Relaxed surfaces of Ba2NbHfO6 (Fm-3m)

Miller indices refer to the conventional cell with roughly a = 8.2 Å. A slab's termination, or an adsorbate's site, needn't be the most stable one. Unless it was free, the lattice is the bulk crystal's, which may come from another functional.

A (100) slab (6 Ba, 3 Hf, 3 Nb and 18 O atoms), relaxed in PBEsol with the first 10 atoms held:
30
Lattice="5.818 0 0 0 5.818 0 0 0 26.1134" pbc="T T F"
Hf 0 0 12.014
O 1.475 1.475 12.014
O 4.343 1.475 12.014
Nb 2.909 2.909 12.014
O 1.475 4.343 12.014
O 4.343 4.343 12.014
O 2.909 2.909 14.042
O 0 0 14.099
Ba 2.909 0 14.071
Ba 0 2.909 14.071
O 1.427 1.427 7.934
O 4.39 1.427 7.934
O 1.427 4.39 7.934
O 4.39 4.39 7.934
Nb 0 0 8.018
Hf 2.909 2.909 7.978
O 0 0 9.926
Ba 2.909 0 9.882
Ba 0 2.909 9.882
O 2.909 2.909 9.944
O 1.435 1.435 16.143
O 4.383 1.435 16.143
O 1.435 4.383 16.143
O 4.383 4.383 16.143
Nb 0 0 16.155
Hf 2.909 2.909 16.164
O 0 0 18.112
Ba 2.909 0 18.061
Ba 0 2.909 18.061
O 2.909 2.909 18.192

A (210) slab (12 Ba, 6 Hf, 6 Nb and 36 O atoms), relaxed in PBEsol:
60
Lattice="8.2279 0 0 -4.1139 9.199 0 0 0 26.8644" pbc="T T F"
O 0.006 1.938 8.072
Ba 2.139 6.455 8.2
Ba 1.931 0.542 8.929
O 2.119 3.801 8.907
O 3.894 8.149 8.86
Hf -0.016 3.59 9.031
O 0.231 8.259 8.987
O 6.044 3.559 9.191
Nb 4.095 3.632 9.344
Ba 6.309 0.837 9.599
O 0.074 5.587 9.739
O 4.064 5.501 9.808
O 3.908 1.912 10.134
Nb 0.002 7.4 10.636
O -1.986 7.433 10.705
Hf 4.17 7.397 10.663
O 0.065 2.877 10.814
O 2.048 7.265 10.822
O -0.005 0.067 11.562
Ba -1.965 4.709 11.744
Ba 1.964 4.697 11.759
O 0.058 9.014 11.768
Hf 4.091 1.824 12.318
O 6.183 1.891 12.33
Nb 0.001 1.824 12.528
O 2.016 1.837 12.513
O -0.036 6.339 12.579
O 4.206 6.454 12.602
O 4.123 3.736 13.322
Ba -2.007 8.301 13.426
Ba 2.007 8.257 13.438
O -0.009 3.624 13.543
O -0.092 0.905 14.263
O 4.15 1.021 14.285
Nb 4.113 5.536 14.336
O 2.097 5.522 14.351
O -2.07 5.468 14.534
Hf 0.023 5.535 14.547
Ba 2.15 2.662 15.106
Ba 6.079 2.651 15.121
O -0.058 7.544 15.096
O 4.119 7.292 15.302
O 2.066 0.094 16.042
O 4.049 4.482 16.05
O 1.986 9.125 16.159
Nb -0.002 9.158 16.228
Hf 4.057 9.161 16.202
O 0.206 5.448 16.73
O 4.04 1.772 17.125
O 0.05 1.858 17.056
Ba -2.195 6.522 17.266
Nb 0.019 3.728 17.52
O 6.298 3.8 17.674
Hf 4.13 3.769 17.834
Ba 2.183 6.817 17.935
O -0.231 8.3 17.877
O 1.995 3.558 17.957
O 4.334 8.41 18.004
Ba 1.975 0.905 18.665
O 4.107 5.421 18.792

A (110) slab (8 Ba, 4 Hf, 4 Nb and 24 O atoms), relaxed in PBEsol:
40
Lattice="5.818 0 0 0 8.2279 0 0 0 27.4764" pbc="T T F"
O 4.477 4.114 8.246
O 1.116 0 8.308
Ba 5.797 2.039 9.306
Ba 5.797 6.189 9.306
Hf 2.686 0 9.445
O 2.905 2.086 9.39
O 2.905 6.142 9.39
Nb 3.097 4.114 9.462
O 1.308 4.114 10.571
O 4.492 0 10.679
O 4.172 4.114 11.02
O 1.6 0 11.06
Nb 5.764 0 12.287
Ba 2.916 2.036 12.331
O 5.817 2.032 12.257
Hf 0.054 4.114 12.273
Ba 2.916 6.192 12.331
O 5.817 6.196 12.257
O 4.246 0 13.626
O 1.605 4.114 13.624
O 1.304 0 13.852
O 4.481 4.114 13.851
Ba 5.811 2.078 15.145
Ba 5.811 6.149 15.145
Hf 2.855 0 15.204
O 2.91 2.082 15.219
Nb 2.963 4.114 15.189
O 2.91 6.146 15.219
O 1.309 4.114 16.417
O 4.555 0 16.457
O 4.235 4.114 16.797
O 1.601 0 16.905
Nb 5.63 0 18.014
Hf 0.223 4.114 18.032
O 0.004 2.028 18.086
O 0.004 6.2 18.086
Ba 2.93 2.075 18.17
Ba 2.93 6.153 18.17
O 4.25 0 19.231
O 1.793 4.114 19.169

A (111) slab (12 Ba, 6 Hf, 6 Nb and 36 O atoms), relaxed in PBEsol:
60
Lattice="5.818 0 0 0 10.077 0 0 0 30.0511" pbc="T T F"
Hf 0 3.35 8.162
O 0 1.62 8.99
O 1.461 4.19 9.049
O 4.357 4.19 9.049
Ba 0 6.948 9.015
Ba 2.909 1.301 9.083
O 2.909 6.634 9.218
O 1.406 9.257 9.281
O 4.412 9.257 9.281
Nb 2.909 5.103 10.213
Nb 0 10.009 10.248
O 1.418 0.907 11.442
O 4.4 0.907 11.442
O 2.909 3.393 11.447
O 1.458 5.85 11.431
O 4.36 5.85 11.431
Ba 2.909 8.355 11.351
Ba 0 3.364 11.547
O 0 8.444 11.507
Hf 2.909 1.692 12.638
Hf 0 6.703 12.658
O 0 5.009 13.846
Ba 2.909 5.053 13.823
O 2.909 10.047 13.835
Ba 0 10.063 13.831
O 1.436 2.533 13.871
O 4.382 2.533 13.871
O 1.473 7.547 13.869
O 4.345 7.547 13.869
Nb 0 3.359 15.026
Nb 2.909 8.398 15.026
O 0 1.709 16.205
Ba 2.909 1.665 16.228
O 1.436 4.185 16.18
O 4.382 4.185 16.18
Ba 0 6.732 16.22
O 2.909 6.748 16.216
O 1.473 9.248 16.182
O 4.345 9.248 16.182
Hf 0 0.015 17.393
Hf 2.909 5.026 17.413
Ba 0 3.354 18.504
O 0 8.351 18.544
O 1.458 0.868 18.62
O 4.36 0.868 18.62
O 2.909 3.325 18.605
O 1.418 5.811 18.609
O 4.4 5.811 18.609
Ba 2.909 8.44 18.7
Nb 2.909 1.615 19.838
Nb 0 6.786 19.803
O 2.909 0.084 20.833
O 1.406 7.538 20.77
O 4.412 7.538 20.77
O 1.461 2.528 21.002
O 4.357 2.528 21.002
Ba 2.909 5.417 20.968
Ba 0 9.847 21.037
O 0 5.098 21.061
Hf 0 3.368 21.889

A (100) slab (12 Ba, 6 Hf, 6 Nb and 36 O atoms), relaxed in PBEsol:
60
Lattice="5.818 0 0 0 11.6359 0 0 0 28.199" pbc="T T F"
O 0 11.313 7.929
O 2.909 8.994 8.017
Ba 0 8.851 8.094
Ba 2.909 11.556 8.102
Hf 0 0.089 9.886
O 1.535 1.482 9.9
O 4.283 1.482 9.9
O 1.421 7.303 9.897
O 4.397 7.303 9.897
Nb 2.909 8.671 9.898
Nb 2.909 2.982 10.13
O 1.479 4.354 10.066
O 4.339 4.354 10.066
Hf 0 5.784 10.121
O 1.476 10.167 10.066
O 4.342 10.167 10.066
O 0 0.087 12.043
O 2.909 2.832 12.024
Ba 0 2.875 12.025
Ba 2.909 5.869 12.046
O 2.909 8.64 11.996
Ba 0 8.792 12.035
Ba 2.909 11.583 12.018
O 0 5.876 12.059
Nb 0 0.021 14.054
O 1.432 1.436 14.141
O 4.386 1.436 14.141
Hf 2.909 2.909 14.099
O 1.432 4.382 14.058
O 4.386 4.382 14.058
Nb 0 5.797 14.145
O 1.437 7.251 14.148
O 4.381 7.251 14.148
Hf 2.909 8.727 14.099
O 1.437 10.202 14.051
O 4.381 10.202 14.051
O 0 11.578 16.14
Ba 0 2.943 16.174
O 2.909 2.985 16.175
O 0 5.731 16.156
Ba 2.909 5.871 16.181
Ba 0 8.662 16.164
O 2.909 8.814 16.203
Ba 2.909 11.584 16.153
Hf 0 0.034 18.078
O 1.479 1.464 18.133
O 4.339 1.464 18.133
Nb 2.909 2.836 18.069
O 1.476 7.286 18.133
O 4.342 7.286 18.133
O 1.535 4.336 18.299
O 4.283 4.336 18.299
Hf 0 5.729 18.313
Nb 2.909 8.783 18.301
O 1.421 10.151 18.302
O 4.397 10.151 18.302
Ba 2.909 5.897 20.097
Ba 0 8.603 20.105
O 2.909 8.46 20.182
O 0 6.141 20.27
